Relaxed structures: F-43m CdTe(110) on Fm-3m ZrO2(111)

3 cells of CdTe(110) on 8 of ZrO2(111), with [001] along [1-21]; the film is strained by +3.8% and −4.7% in the plane and +1.3% along its normal. The learned potential PET-MAD placed the film on the substrate, for up to three pairs of terminations. DFT then relaxed up to 6 Å on each side of the interface, with the rest of the substrate held and the rest of the film rigid, and the same atoms of each slab alone.

The interface (30 Cd, 112 O, 30 Te and 56 Zr atoms), relaxed in r2SCAN+rVV10:
228
Lattice="0 6.2226 0 -14.3704 0 0 0 0 56" pbc="T T F"
O -14.367 2.074 6.653
O -10.775 2.074 6.653
O -7.182 2.074 6.653
O -3.59 2.074 6.653
O -12.571 5.186 6.653
O -8.979 5.186 6.653
O -5.386 5.186 6.653
O -1.793 5.186 6.653
Zr -12.576 3.103 7.448
Zr -8.983 3.103 7.448
Zr -5.391 3.103 7.448
Zr -1.798 3.103 7.448
Zr -10.779 6.214 7.448
Zr -7.187 6.214 7.448
Zr -3.594 6.214 7.448
Zr -0.002 6.214 7.448
O -12.572 1.035 8.188
O -8.979 1.035 8.188
O -5.387 1.035 8.188
O -1.794 1.035 8.188
O -14.368 4.146 8.188
O -10.776 4.146 8.188
O -7.183 4.146 8.188
O -3.591 4.146 8.188
O -12.573 3.109 9.595
O -8.981 3.109 9.595
O -5.388 3.109 9.595
O -1.796 3.109 9.595
O -10.777 6.221 9.595
O -7.184 6.221 9.595
O -3.592 6.221 9.595
O 0.001 6.221 9.595
Zr -12.579 1.035 10.341
Zr -8.986 1.035 10.341
Zr -5.393 1.035 10.341
Zr -1.801 1.035 10.341
Zr -10.782 4.146 10.341
Zr -7.19 4.146 10.341
Zr -3.597 4.146 10.341
Zr -0.004 4.146 10.341
O -10.777 2.072 11.07
O -7.184 2.072 11.07
O -3.592 2.072 11.07
O 0.001 2.072 11.07
O -12.573 5.184 11.07
O -8.981 5.184 11.07
O -5.388 5.184 11.07
O -1.796 5.184 11.07
O -12.574 1.037 12.54
O -8.982 1.037 12.54
O -5.389 1.037 12.54
O -1.796 1.037 12.54
O -10.778 4.148 12.54
O -7.185 4.148 12.54
O -3.593 4.148 12.54
O 0 4.148 12.54
Zr -10.778 2.074 13.273
Zr -7.185 2.074 13.273
Zr -3.593 2.074 13.273
Zr 0 2.074 13.273
Zr -12.574 5.186 13.273
Zr -8.982 5.186 13.273
Zr -5.389 5.186 13.273
Zr -1.796 5.186 13.273
O -10.778 0 14.006
O -7.185 0 14.006
O -3.593 0 14.006
O 0 0 14.006
O -12.574 3.111 14.006
O -8.982 3.111 14.006
O -5.389 3.111 14.006
O -1.796 3.111 14.006
O -10.778 2.074 15.473
O -7.185 2.074 15.473
O -3.593 2.074 15.473
O 0 2.074 15.473
O -12.574 5.186 15.473
O -8.982 5.186 15.473
O -5.389 5.186 15.473
O -1.796 5.186 15.473
Zr -10.778 0 16.206
Zr -7.185 0 16.206
Zr -3.593 0 16.206
Zr 0 0 16.206
Zr -12.574 3.111 16.206
Zr -8.982 3.111 16.206
Zr -5.389 3.111 16.206
Zr -1.796 3.111 16.206
O -12.574 1.037 16.94
O -8.982 1.037 16.94
O -5.389 1.037 16.94
O -1.796 1.037 16.94
O -10.778 4.148 16.94
O -7.185 4.148 16.94
O -3.593 4.148 16.94
O 0 4.148 16.94
O -10.778 0 18.406
O -7.185 0 18.406
O -3.593 0 18.406
O 0 0 18.406
O -12.574 3.111 18.406
O -8.982 3.111 18.406
O -5.389 3.111 18.406
O -1.796 3.111 18.406
Zr -12.574 1.037 19.14
Zr -8.982 1.037 19.14
Zr -5.389 1.037 19.14
Zr -1.796 1.037 19.14
Zr -10.778 4.148 19.14
Zr -7.185 4.148 19.14
Zr -3.593 4.148 19.14
Zr 0 4.148 19.14
O -10.778 2.074 19.873
O -7.185 2.074 19.873
O -3.593 2.074 19.873
O 0 2.074 19.873
O -12.574 5.186 19.873
O -8.982 5.186 19.873
O -5.389 5.186 19.873
O -1.796 5.186 19.873
O -10.789 4.107 21.301
O -7.174 4.107 21.301
O -3.548 4.055 21.299
O -0.045 4.055 21.299
O -12.58 1.14 21.405
O -8.982 1.131 21.402
O -5.384 1.141 21.405
O -1.796 1.086 21.398
Zr -10.781 2.139 22.047
Zr -7.182 2.139 22.047
Zr -1.796 5.172 22.041
Zr -14.36 2.073 22.116
Zr -3.604 2.073 22.116
Zr -12.585 5.218 22.098
Zr -8.982 5.232 22.099
Zr -5.378 5.218 22.097
O -3.581 6.087 22.737
O -0.011 6.087 22.737
O -10.801 6.137 22.764
O -7.162 6.137 22.764
O -12.636 3.306 22.927
O -8.982 3.267 22.881
O -5.327 3.306 22.926
O -1.796 3.13 22.97
O -10.839 2.041 24.082
O -7.124 2.041 24.083
O -14.231 1.819 24.26
O -3.732 1.82 24.26
O -1.797 5.338 24.317
O -8.982 5.45 24.3
O -12.589 5.486 24.461
O -5.375 5.486 24.461
Zr -10.737 0.161 24.991
Zr -7.227 0.161 24.991
Zr -1.796 3.018 25.025
Zr -12.493 3.159 25.049
Zr -8.982 3.244 24.982
Zr -5.47 3.159 25.049
Zr -3.525 6.141 25.043
Zr -0.069 6.141 25.043
O -3.537 3.966 25.591
O -0.056 3.966 25.591
O -10.753 4.146 25.638
O -7.21 4.146 25.638
O -8.982 1.368 25.719
O -1.796 1.147 25.969
O -5.895 1.475 26.149
O -12.069 1.475 26.15
Te -8.981 5.837 28.135
Te -13.752 5.792 28.164
Te -4.211 5.793 28.164
Cd -11.399 1.11 28.321
Cd -6.563 1.11 28.321
Cd -1.796 0.917 28.401
Te -11.365 2.837 30.505
Te -6.598 2.837 30.505
Te -1.796 2.787 30.477
Cd -13.782 4.284 30.535
Cd -4.181 4.284 30.535
Cd -8.981 4.38 30.481
Cd -11.377 1.223 32.828
Cd -6.587 1.223 32.828
Cd -1.796 1.223 32.828
Te -13.771 5.92 32.828
Te -8.981 5.92 32.828
Te -4.191 5.92 32.828
Te -11.376 2.809 35.165
Te -6.586 2.809 35.165
Te -1.796 2.809 35.165
Cd -13.772 4.334 35.165
Cd -8.982 4.334 35.165
Cd -4.191 4.334 35.165
Cd -11.377 1.223 37.503
Cd -6.587 1.223 37.503
Cd -1.796 1.223 37.503
Te -13.771 5.92 37.503
Te -8.981 5.92 37.503
Te -4.191 5.92 37.503
Te -11.376 2.809 39.841
Te -6.586 2.809 39.841
Te -1.796 2.809 39.841
Cd -13.772 4.334 39.841
Cd -8.982 4.334 39.841
Cd -4.191 4.334 39.841
Cd -11.377 1.223 42.178
Cd -6.587 1.223 42.178
Cd -1.796 1.223 42.178
Te -13.771 5.92 42.178
Te -8.981 5.92 42.178
Te -4.191 5.92 42.178
Te -11.376 2.809 44.516
Te -6.586 2.809 44.516
Te -1.796 2.809 44.516
Cd -13.772 4.334 44.516
Cd -8.982 4.334 44.516
Cd -4.191 4.334 44.516
Te -13.772 5.966 46.808
Te -8.982 5.966 46.808
Te -4.192 5.966 46.808
Cd -11.376 1.281 46.925
Cd -6.585 1.281 46.925
Cd -1.795 1.281 46.925
Cd -13.773 3.859 48.616
Cd -8.983 3.859 48.616
Cd -4.193 3.859 48.616
Te -11.376 2.642 49.386
Te -6.586 2.642 49.386
Te -1.795 2.642 49.386

The strained slab of F-43m CdTe(110) alone (30 Cd and 30 Te atoms), relaxed in r2SCAN+rVV10:
60
Lattice="0 6.2226 0 -14.3704 0 0 0 0 34.56" pbc="T T F"
Te -13.772 5.733 6.563
Te -8.982 5.733 6.563
Te -4.191 5.733 6.563
Cd -11.376 0.732 7.332
Cd -6.586 0.732 7.332
Cd -1.796 0.732 7.332
Cd -13.775 4.384 9.026
Cd -8.985 4.384 9.026
Cd -4.195 4.384 9.026
Te -11.381 2.841 9.143
Te -6.591 2.841 9.143
Te -1.801 2.841 9.143
Cd -11.381 1.206 11.439
Cd -6.591 1.206 11.439
Cd -1.801 1.206 11.439
Te -13.776 5.904 11.439
Te -8.986 5.904 11.439
Te -4.196 5.904 11.439
Te -11.381 2.793 13.777
Te -6.591 2.793 13.777
Te -1.8 2.793 13.777
Cd -13.776 4.318 13.777
Cd -8.986 4.318 13.777
Cd -4.196 4.318 13.777
Cd -11.381 1.206 16.115
Cd -6.591 1.206 16.115
Cd -1.801 1.206 16.115
Te -13.776 5.904 16.115
Te -8.986 5.904 16.115
Te -4.196 5.904 16.115
Te -11.381 2.793 18.452
Te -6.591 2.793 18.452
Te -1.8 2.793 18.452
Cd -13.776 4.318 18.452
Cd -8.986 4.318 18.452
Cd -4.196 4.318 18.452
Cd -11.381 1.206 20.79
Cd -6.591 1.206 20.79
Cd -1.801 1.206 20.79
Te -13.776 5.904 20.79
Te -8.986 5.904 20.79
Te -4.196 5.904 20.79
Te -11.381 2.793 23.128
Te -6.591 2.793 23.128
Te -1.8 2.793 23.128
Cd -13.776 4.318 23.128
Cd -8.986 4.318 23.128
Cd -4.196 4.318 23.128
Te -13.777 5.95 25.419
Te -8.987 5.95 25.419
Te -4.196 5.95 25.419
Cd -11.38 1.265 25.537
Cd -6.59 1.265 25.537
Cd -1.8 1.265 25.537
Cd -13.778 3.843 27.228
Cd -8.988 3.843 27.228
Cd -4.198 3.843 27.228
Te -11.38 2.626 27.997
Te -6.59 2.626 27.997
Te -1.8 2.626 27.997
